Relaxed structures: Pnma CaSnO3(010) on I-42d CuAlS2(101)

2 cells of CaSnO3(010) on 2 of CuAlS2(101), with [001] along [010]; the film is strained by +3.0% and −4.2% in the plane and +0.8% along its normal. The learned potential PET-MAD placed the film on the substrate, for up to three pairs of terminations. DFT then relaxed up to 6 Å on each side of the interface, with the rest of the substrate held and the rest of the film rigid, and the same atoms of each slab alone.

The interface (16 Al, 20 Ca, 16 Cu, 60 O, 32 S and 20 Sn atoms), relaxed in r2SCAN+rVV10:
164
Lattice="5.2772 0 0 0 11.7037 0 0 0 51.2" pbc="T T F"
S 3.625 3.98 6.682
S 0.986 9.832 6.682
Cu 5.18 2.683 7.292
Cu 2.542 8.535 7.292
Cu 4.951 5.254 7.92
Cu 2.312 11.106 7.92
S 1.429 1.525 8.221
S 4.068 7.377 8.221
Al 2.724 3.387 8.624
Al 0.085 9.239 8.624
S 1.389 5.112 9.338
S 4.028 10.964 9.338
Al 5.268 1.062 9.92
Al 2.629 6.914 9.92
S 3.947 2.801 10.477
S 1.308 8.653 10.477
Cu 5.276 4.571 11.081
Cu 2.637 10.423 11.081
S 1.284 0.474 11.676
S 3.923 6.326 11.676
Cu 2.639 2.234 12.265
Cu 0 8.086 12.265
S 1.319 4.01 12.885
S 3.958 9.862 12.885
Al 2.639 5.755 13.442
Al 0 11.607 13.442
S 3.993 1.663 14.031
S 1.354 7.515 14.031
Al 0 3.424 14.62
Al 2.639 9.276 14.62
S 3.958 5.169 15.178
S 1.319 11.02 15.178
Cu 2.639 1.093 15.798
Cu 0 6.945 15.798
S 1.284 2.853 16.386
S 3.923 8.705 16.386
Cu 2.639 4.614 16.975
Cu 0 10.466 16.975
S 3.958 0.538 17.595
S 1.319 6.39 17.595
Al 0 2.283 18.153
Al 2.639 8.134 18.153
S 3.993 4.043 18.741
S 1.354 9.895 18.741
Al 5.273 5.814 19.307
Al 2.649 11.65 19.371
S 3.981 7.575 19.851
S 1.253 1.632 19.961
Cu 2.608 3.402 20.453
Cu 5.211 9.398 20.474
S 1.3 5.197 21.021
S 3.917 11.134 21.204
Cu 2.598 7.019 21.578
Cu 0.077 1.102 21.951
S 1.363 8.848 22.157
S 3.838 2.821 22.311
Al 5.109 4.65 22.642
Al 2.643 10.514 22.98
S 3.918 6.351 23.287
Al 0.258 7.784 23.817
S 1.454 0.576 23.877
Al 2.545 2.601 24.149
S 4.093 9.471 24.439
S 0.951 4.147 24.489
O 1.5 7.4 24.91
O 3.161 2.589 25.81
O 3.575 5.659 26.477
O 3.736 11.693 26.522
Sn 4.596 3.888 26.609
Sn 1.808 6.604 26.639
Sn 2.006 0.916 26.696
Sn 4.656 9.901 26.74
O 0.499 2.24 27.125
O 1.009 10.949 27.212
O 0.306 8.161 27.253
O 0.784 5.093 27.37
Ca 4.665 0.687 28.636
O 3.979 3.951 28.619
Ca 4.565 6.452 28.618
O 2.393 7.119 28.584
O 2.457 1.261 28.685
O 3.936 9.991 28.657
Ca 1.754 3.524 28.765
Ca 1.742 9.363 28.786
O 0.237 2.135 30.249
O 0.199 7.983 30.242
O 0.842 10.935 30.225
O 0.853 5.062 30.256
Sn 1.875 0.979 30.648
Sn 4.491 3.895 30.627
Sn 1.842 6.829 30.621
Sn 4.489 9.765 30.642
O 3.489 5.677 31.006
O 2.836 8.604 31.04
O 2.86 2.748 31.092
O 3.484 11.508 31.093
O 1.321 0.762 32.616
Ca 4.387 1.357 32.615
O 5.028 3.69 32.616
Ca 1.962 4.282 32.616
O 1.321 6.614 32.616
Ca 4.387 7.208 32.615
O 5.028 9.542 32.616
Ca 1.962 10.134 32.616
O 2.858 2.751 34.174
O 3.489 5.677 34.173
O 2.858 8.603 34.174
O 3.489 11.529 34.173
Sn 1.854 0.99 34.603
Sn 4.494 3.916 34.604
Sn 1.854 6.841 34.603
Sn 4.494 9.768 34.604
O 0.219 2.152 35.032
O 0.852 5.079 35.035
O 0.219 8.004 35.032
O 0.852 10.931 35.035
Ca 4.597 0.623 36.591
O 2.389 1.216 36.59
Ca 1.751 3.549 36.591
O 3.959 4.142 36.591
Ca 4.597 6.475 36.591
O 2.389 7.068 36.59
Ca 1.751 9.4 36.591
O 3.959 9.994 36.591
O 0.22 2.154 38.146
O 0.853 5.078 38.147
O 0.22 8.006 38.146
O 0.853 10.93 38.147
Sn 1.854 0.989 38.578
Sn 4.494 3.915 38.578
Sn 1.854 6.84 38.578
Sn 4.494 9.767 38.578
O 2.859 2.751 39.011
O 3.491 5.678 39.008
O 2.859 8.602 39.011
O 3.491 11.529 39.008
Ca 4.388 1.375 40.548
Ca 1.96 4.3 40.548
Ca 4.388 7.227 40.548
Ca 1.96 10.152 40.548
O 1.314 0.757 40.558
O 5.034 3.684 40.56
O 1.314 6.608 40.558
O 5.034 9.536 40.56
O 2.817 2.785 42.114
O 3.532 5.711 42.113
O 2.817 8.637 42.114
O 3.532 11.563 42.113
Sn 1.843 0.974 42.543
Sn 4.506 3.901 42.544
Sn 1.843 6.826 42.543
Sn 4.506 9.753 42.544
O 0.173 2.108 42.941
O 0.897 5.034 42.943
O 0.173 7.96 42.941
O 0.897 10.886 42.943
Ca 4.435 0.546 44.336
Ca 1.915 3.472 44.335
Ca 4.435 6.398 44.336
Ca 1.915 9.324 44.335
O 2.298 1.216 44.511
O 4.049 4.142 44.51
O 2.298 7.068 44.511
O 4.049 9.994 44.51

The strained slab of Pnma CaSnO3(010) alone (20 Ca, 60 O and 20 Sn atoms), relaxed in r2SCAN+rVV10:
100
Lattice="5.2772 0 0 0 11.7037 0 0 0 32" pbc="T T F"
O 2.793 2.758 6.885
O 3.515 5.684 6.885
O 2.793 8.61 6.885
O 3.515 11.536 6.885
Sn 1.931 0.958 7.322
Sn 4.377 3.884 7.322
Sn 1.931 6.81 7.322
Sn 4.377 9.736 7.322
O 0.287 2.218 7.674
O 0.743 5.144 7.674
O 0.287 8.07 7.674
O 0.743 10.996 7.674
Ca 4.613 0.617 9.213
Ca 1.695 3.543 9.213
Ca 4.613 6.469 9.213
Ca 1.695 9.395 9.213
O 2.392 1.21 9.284
O 3.915 4.135 9.285
O 2.392 7.061 9.284
O 3.915 9.987 9.285
O 0.206 2.157 10.792
O 0.825 5.083 10.791
O 0.206 8.009 10.792
O 0.825 10.935 10.791
Sn 1.836 0.988 11.255
Sn 4.471 3.914 11.255
Sn 1.836 6.84 11.255
Sn 4.471 9.766 11.255
O 2.845 2.741 11.698
O 3.463 5.667 11.697
O 2.845 8.593 11.698
O 3.463 11.519 11.697
O 1.3 0.762 13.23
Ca 4.366 1.356 13.23
O 5.007 3.689 13.231
Ca 1.942 4.281 13.231
O 1.3 6.614 13.23
Ca 4.366 7.208 13.23
O 5.007 9.541 13.231
Ca 1.942 10.133 13.231
O 2.837 2.751 14.789
O 3.468 5.677 14.788
O 2.837 8.603 14.789
O 3.468 11.529 14.788
Sn 1.834 0.989 15.218
Sn 4.473 3.916 15.219
Sn 1.834 6.841 15.218
Sn 4.473 9.767 15.219
O 0.198 2.152 15.647
O 0.831 5.079 15.65
O 0.198 8.004 15.647
O 0.831 10.931 15.65
Ca 4.577 0.623 17.206
O 2.369 1.216 17.205
Ca 1.73 3.548 17.206
O 3.938 4.142 17.206
Ca 4.577 6.474 17.206
O 2.369 7.067 17.205
Ca 1.73 9.4 17.206
O 3.938 9.993 17.206
O 0.2 2.154 18.761
O 0.832 5.077 18.762
O 0.2 8.005 18.761
O 0.832 10.929 18.762
Sn 1.834 0.988 19.193
Sn 4.473 3.915 19.193
Sn 1.834 6.84 19.193
Sn 4.473 9.767 19.193
O 2.838 2.75 19.626
O 3.47 5.677 19.623
O 2.838 8.602 19.626
O 3.47 11.529 19.623
O 1.293 0.756 21.173
Ca 4.367 1.374 21.163
O 5.013 3.683 21.174
Ca 1.939 4.299 21.163
O 1.293 6.608 21.173
Ca 4.367 7.226 21.163
O 5.013 9.535 21.174
Ca 1.939 10.151 21.163
O 2.796 2.785 22.729
O 3.511 5.71 22.728
O 2.796 8.637 22.729
O 3.511 11.562 22.728
Sn 1.822 0.974 23.158
Sn 4.485 3.9 23.158
Sn 1.822 6.826 23.158
Sn 4.485 9.752 23.158
O 0.153 2.107 23.556
O 0.876 5.033 23.558
O 0.153 7.959 23.556
O 0.876 10.885 23.558
Ca 4.414 0.546 24.951
Ca 1.895 3.472 24.95
Ca 4.414 6.398 24.951
Ca 1.895 9.323 24.95
O 2.277 1.215 25.126
O 4.028 4.142 25.125
O 2.277 7.067 25.126
O 4.028 9.993 25.125

The interface (16 Al, 20 Ca, 16 Cu, 60 O, 32 S and 20 Sn atoms), relaxed in r2SCAN+rVV10:
164
Lattice="5.2772 0 0 0 11.7037 0 0 0 51.84" pbc="T T F"
S 3.625 3.98 6.791
S 0.986 9.832 6.791
Cu 5.18 2.683 7.4
Cu 2.542 8.535 7.4
Cu 4.951 5.254 8.029
Cu 2.312 11.106 8.029
S 1.429 1.525 8.329
S 4.068 7.377 8.329
Al 2.724 3.387 8.733
Al 0.085 9.239 8.733
S 1.389 5.112 9.447
S 4.028 10.964 9.447
Al 5.268 1.062 10.028
Al 2.629 6.914 10.028
S 3.947 2.801 10.586
S 1.308 8.653 10.586
Cu 5.276 4.571 11.19
Cu 2.637 10.423 11.19
S 1.284 0.474 11.785
S 3.923 6.326 11.785
Cu 2.639 2.234 12.373
Cu 0 8.086 12.373
S 1.319 4.01 12.993
S 3.958 9.862 12.993
Al 2.639 5.755 13.551
Al 0 11.607 13.551
S 3.993 1.663 14.14
S 1.354 7.515 14.14
Al 0 3.424 14.729
Al 2.639 9.276 14.729
S 3.958 5.169 15.286
S 1.319 11.02 15.286
Cu 2.639 1.093 15.906
Cu 0 6.945 15.906
S 1.284 2.853 16.495
S 3.923 8.705 16.495
Cu 2.639 4.614 17.084
Cu 0 10.466 17.084
S 3.958 0.538 17.703
S 1.319 6.39 17.703
Al 0 2.283 18.261
Al 2.639 8.134 18.261
S 3.993 4.043 18.85
S 1.354 9.895 18.85
Al 5.263 5.836 19.429
Al 2.685 11.609 19.45
S 1.35 1.662 19.969
S 3.951 7.563 20.026
Cu 2.607 3.472 20.638
Cu 0.078 9.284 20.705
S 1.303 5.294 21.159
S 3.958 11.065 21.219
Cu 0.141 1.067 21.85
Cu 2.725 6.99 21.918
S 4.105 2.902 22.264
S 1.335 8.706 22.544
Al 5.233 4.806 22.93
Al 2.667 10.464 23.003
Al 2.094 2.466 23.089
S 1.367 0.483 23.69
S 4.009 6.447 23.764
S 1.44 4.074 24.374
Al 0.055 8.204 24.434
S 4.014 9.998 24.687
O 0.609 7.892 26.035
Ca 5.131 0.064 26.762
Ca 5.226 5.737 26.768
Ca 2.517 8.835 26.83
O 0.31 2.282 26.85
Ca 2.436 2.93 26.926
O 2.092 5.166 26.886
O 1.925 11.035 26.858
O 3.658 7.211 28.123
O 4.199 10.103 28.249
O 3.464 1.363 28.361
O 4.271 4.341 28.428
Sn 2.49 11.293 28.737
Sn 5.149 2.497 28.784
Sn 2.582 5.442 28.765
Sn 5.122 8.375 28.834
O 1.552 9.416 29.143
O 0.936 6.672 29.161
O 0.852 0.725 29.286
O 1.562 3.655 29.257
Ca 2.397 2.103 30.748
Ca 0.01 5.03 30.701
O 3.083 5.732 30.741
O 3.039 11.459 30.734
O 4.591 2.739 30.765
Ca 2.376 7.983 30.805
O 4.571 8.613 30.763
Ca 5.246 10.938 30.778
O 0.869 0.751 32.301
O 1.5 3.677 32.3
O 0.869 6.603 32.301
O 1.5 9.528 32.3
Sn 5.142 2.513 32.73
Sn 2.505 5.438 32.731
Sn 5.142 8.364 32.73
Sn 2.505 11.29 32.731
O 3.506 1.35 33.159
O 4.139 4.275 33.162
O 3.506 7.202 33.159
O 4.139 10.127 33.162
O 0.4 2.286 34.718
Ca 2.608 2.879 34.718
O 1.969 5.212 34.718
Ca 5.038 5.805 34.718
O 0.4 8.138 34.718
Ca 2.608 8.731 34.718
O 1.969 11.064 34.718
Ca 5.038 11.657 34.718
O 3.508 1.348 36.273
O 4.141 4.276 36.274
O 3.508 7.2 36.273
O 4.141 10.128 36.274
Sn 5.142 2.514 36.705
Sn 2.505 5.439 36.705
Sn 5.142 8.366 36.705
Sn 2.505 11.29 36.705
O 0.87 0.752 37.138
O 1.501 3.677 37.135
O 0.87 6.604 37.138
O 1.501 9.528 37.135
Ca 2.397 2.146 38.693
O 4.609 2.74 38.693
Ca 5.25 5.072 38.694
O 3.039 5.664 38.694
Ca 2.397 7.998 38.693
O 4.609 8.592 38.693
Ca 5.25 10.924 38.694
O 3.039 11.516 38.694
O 0.869 0.751 40.252
O 1.5 3.677 40.251
O 0.869 6.603 40.252
O 1.5 9.528 40.251
Sn 5.144 2.512 40.677
Sn 2.503 5.437 40.677
Sn 5.144 8.364 40.677
Sn 2.503 11.289 40.677
O 3.508 1.349 41.128
O 4.139 4.274 41.13
O 3.508 7.2 41.128
O 4.139 10.126 41.13
O 0.416 2.29 42.648
O 1.954 5.217 42.65
O 0.416 8.141 42.648
O 1.954 11.069 42.65
Ca 2.635 2.882 42.715
Ca 5.011 5.807 42.716
Ca 2.635 8.734 42.715
Ca 5.011 11.659 42.716
O 3.587 1.288 44.253
O 4.061 4.215 44.254
O 3.587 7.14 44.253
O 4.061 10.067 44.254
Sn 5.236 2.541 44.617
Sn 2.412 5.468 44.62
Sn 5.236 8.393 44.617
Sn 2.412 11.319 44.62
O 0.815 0.735 45.055
O 1.555 3.661 45.053
O 0.815 6.587 45.055
O 1.555 9.513 45.053

The strained slab of Pnma CaSnO3(010) alone (20 Ca, 60 O and 20 Sn atoms), relaxed in r2SCAN+rVV10:
100
Lattice="5.2772 0 0 0 11.7037 0 0 0 32" pbc="T T F"
O 0.332 2.271 6.879
O 2.058 5.197 6.879
O 0.332 8.123 6.879
O 2.057 11.048 6.879
Ca 5.214 0.03 7.058
Ca 2.453 2.956 7.058
Ca 5.214 5.882 7.058
Ca 2.453 8.807 7.058
O 3.475 1.385 8.437
O 4.192 4.311 8.437
O 3.475 7.237 8.437
O 4.192 10.163 8.437
Sn 5.142 2.522 8.839
Sn 2.525 5.447 8.839
Sn 5.142 8.373 8.839
Sn 2.525 11.299 8.839
O 0.841 0.712 9.276
O 1.549 3.638 9.276
O 0.841 6.564 9.276
O 1.549 9.49 9.276
Ca 2.407 2.118 10.836
O 4.61 2.741 10.825
Ca 5.26 5.044 10.836
O 3.057 5.666 10.826
Ca 2.407 7.97 10.836
O 4.61 8.593 10.825
Ca 5.26 10.896 10.836
O 3.057 11.518 10.826
O 0.879 0.745 12.374
O 1.51 3.67 12.373
O 0.879 6.596 12.374
O 1.51 9.522 12.373
Sn 5.152 2.506 12.803
Sn 2.515 5.431 12.804
Sn 5.152 8.358 12.803
Sn 2.515 11.283 12.804
O 3.516 1.343 13.232
O 4.149 4.268 13.235
O 3.516 7.195 13.232
O 4.149 10.12 13.235
O 0.41 2.28 14.791
Ca 2.618 2.873 14.791
O 1.979 5.205 14.791
Ca 5.048 5.799 14.792
O 0.41 8.132 14.791
Ca 2.618 8.725 14.791
O 1.979 11.057 14.791
Ca 5.048 11.651 14.792
O 3.518 1.342 16.346
O 4.151 4.27 16.347
O 3.518 7.194 16.346
O 4.151 10.121 16.347
Sn 5.152 2.507 16.778
Sn 2.515 5.432 16.779
Sn 5.152 8.359 16.778
Sn 2.515 11.284 16.779
O 0.88 0.745 17.211
O 1.511 3.67 17.209
O 0.88 6.597 17.211
O 1.511 9.522 17.209
Ca 2.407 2.139 18.766
O 4.618 2.733 18.766
Ca 5.26 5.066 18.767
O 3.048 5.658 18.767
Ca 2.407 7.991 18.766
O 4.618 8.585 18.766
Ca 5.26 10.918 18.767
O 3.048 11.509 18.767
O 0.879 0.745 20.325
O 1.51 3.67 20.324
O 0.879 6.596 20.325
O 1.51 9.522 20.324
Sn 5.153 2.506 20.75
Sn 2.513 5.431 20.75
Sn 5.153 8.357 20.75
Sn 2.513 11.283 20.75
O 3.518 1.342 21.201
O 4.149 4.268 21.203
O 3.518 7.194 21.201
O 4.149 10.12 21.203
O 0.426 2.283 22.721
O 1.964 5.211 22.723
O 0.426 8.135 22.721
O 1.964 11.063 22.723
Ca 2.644 2.875 22.788
Ca 5.021 5.801 22.789
Ca 2.644 8.727 22.788
Ca 5.021 11.652 22.789
O 3.597 1.282 24.326
O 4.071 4.208 24.327
O 3.597 7.134 24.326
O 4.071 10.06 24.327
Sn 5.246 2.535 24.691
Sn 2.422 5.461 24.692
Sn 5.246 8.386 24.691
Sn 2.422 11.313 24.692
O 0.825 0.728 25.128
O 1.565 3.655 25.126
O 0.825 6.58 25.128
O 1.565 9.507 25.126

The interface (16 Al, 20 Ca, 16 Cu, 60 O, 32 S and 20 Sn atoms), relaxed in r2SCAN+rVV10:
164
Lattice="5.2772 0 0 0 11.7037 0 0 0 51.2" pbc="T T F"
S 1.328 1.626 6.711
S 3.966 7.478 6.711
S 1.307 5.178 7.643
S 3.946 11.03 7.643
Al 2.225 3.203 7.869
Al 4.864 9.055 7.869
Al 0.011 0.973 8.349
Al 2.65 6.825 8.349
S 4.05 2.791 9.053
S 1.412 8.643 9.053
Cu 0.157 4.574 9.512
Cu 2.795 10.426 9.512
S 1.29 0.417 10.166
S 3.929 6.269 10.166
Cu 2.597 2.208 10.715
Cu 5.235 8.059 10.715
S 1.332 4.004 11.392
S 3.97 9.855 11.392
Al 2.639 5.755 11.94
Al 0 11.607 11.94
S 3.993 1.663 12.529
S 1.354 7.515 12.529
Al 0 3.424 13.118
Al 2.639 9.276 13.118
S 3.958 5.169 13.675
S 1.319 11.02 13.675
Cu 2.639 1.093 14.295
Cu 0 6.945 14.295
S 1.284 2.853 14.884
S 3.923 8.705 14.884
Cu 2.639 4.614 15.473
Cu 0 10.466 15.473
S 3.958 0.538 16.093
S 1.319 6.39 16.093
Al 0 2.283 16.65
Al 2.639 8.134 16.65
S 3.993 4.043 17.239
S 1.354 9.895 17.239
Al 0 5.803 17.828
Al 2.639 11.655 17.828
S 1.319 1.696 18.386
S 3.958 7.548 18.386
Cu 2.639 3.472 19.005
Cu 0 9.324 19.005
S 1.325 5.249 19.573
S 3.909 11.077 19.609
Cu 5.266 1.124 20.162
Cu 2.662 7.02 20.23
S 3.947 2.91 20.779
S 1.347 8.811 20.801
Al 0.01 4.647 21.299
Al 2.652 10.549 21.421
S 4.151 6.479 21.908
S 1.274 0.562 21.965
Al 2.591 2.315 22.489
Al 0.132 8.242 22.635
S 1.265 4.062 23.076
S 4.141 10.085 23.134
Cu 2.466 5.893 23.191
Cu 0.101 0.283 23.939
S 1.734 7.767 24.098
S 3.487 1.637 24.365
Cu 5.212 2.978 24.438
Cu 3.045 9.538 24.947
O 0.878 11.679 25.856
O 0.887 5.612 26.337
O 0.313 2.809 26.369
O 0.029 8.621 26.449
Sn 1.962 1.654 26.593
Sn 1.667 7.453 26.628
Sn 4.675 10.519 26.667
Sn 4.54 4.614 26.752
O 2.767 9.266 26.857
O 3.374 6.278 27.055
O 3.468 0.363 27.203
O 3.018 3.334 27.16
Ca 4.341 7.885 28.535
O 1.375 1.362 28.582
Ca 4.46 2.01 28.637
Ca 1.987 4.939 28.601
O 5.098 10.244 28.636
O 5.072 4.348 28.691
O 1.305 7.282 28.65
Ca 2.065 10.783 28.663
O 2.937 9.23 30.133
O 3.542 0.48 30.205
O 2.874 3.412 30.193
O 3.516 6.332 30.164
Sn 1.896 1.643 30.598
Sn 4.517 4.572 30.628
Sn 1.881 7.485 30.611
Sn 4.55 10.42 30.622
O 0.245 2.787 31.028
O 0.912 11.577 31.038
O 0.873 5.739 31.075
O 0.286 8.687 31.078
Ca 4.636 1.271 32.593
O 2.424 1.863 32.593
Ca 1.783 4.196 32.592
O 3.994 4.79 32.593
Ca 4.636 7.123 32.593
O 2.424 7.715 32.593
Ca 1.783 10.048 32.592
O 3.994 10.642 32.593
O 0.255 2.801 34.151
O 0.886 5.727 34.15
O 0.255 8.653 34.151
O 0.886 11.579 34.15
Sn 1.891 1.637 34.581
Sn 4.528 4.563 34.581
Sn 1.891 7.488 34.581
Sn 4.528 10.415 34.581
O 3.525 0.473 35.012
O 2.892 3.4 35.009
O 3.525 6.325 35.012
O 2.892 9.252 35.009
O 1.355 1.411 36.568
Ca 4.424 2.004 36.569
O 5.063 4.337 36.568
Ca 1.994 4.93 36.568
O 1.355 7.262 36.568
Ca 4.424 7.856 36.569
O 5.063 10.188 36.568
Ca 1.994 10.782 36.568
O 3.527 0.475 38.124
O 2.894 3.399 38.123
O 3.527 6.327 38.124
O 2.894 9.25 38.123
Sn 1.89 1.637 38.555
Sn 4.528 4.564 38.555
Sn 1.89 7.489 38.555
Sn 4.528 10.416 38.555
O 0.256 2.802 38.988
O 0.887 5.727 38.985
O 0.256 8.654 38.988
O 0.887 11.579 38.985
Ca 4.634 1.253 40.525
O 2.431 1.869 40.537
Ca 1.784 4.178 40.525
O 3.987 4.796 40.535
Ca 4.634 7.105 40.525
O 2.431 7.721 40.537
Ca 1.784 10.03 40.525
O 3.987 10.648 40.535
O 0.213 2.767 42.091
O 0.928 5.694 42.09
O 0.213 8.619 42.091
O 0.928 11.546 42.09
Sn 1.902 1.652 42.521
Sn 4.516 4.579 42.52
Sn 1.902 7.504 42.521
Sn 4.516 10.43 42.52
O 3.571 0.519 42.92
O 2.847 3.445 42.919
O 3.571 6.371 42.92
O 2.847 9.297 42.919
Ca 4.589 2.081 44.312
Ca 1.832 5.006 44.313
Ca 4.589 7.932 44.312
Ca 1.832 10.858 44.313
O 1.446 1.411 44.487
O 4.971 4.337 44.488
O 1.446 7.263 44.487
O 4.971 10.189 44.488
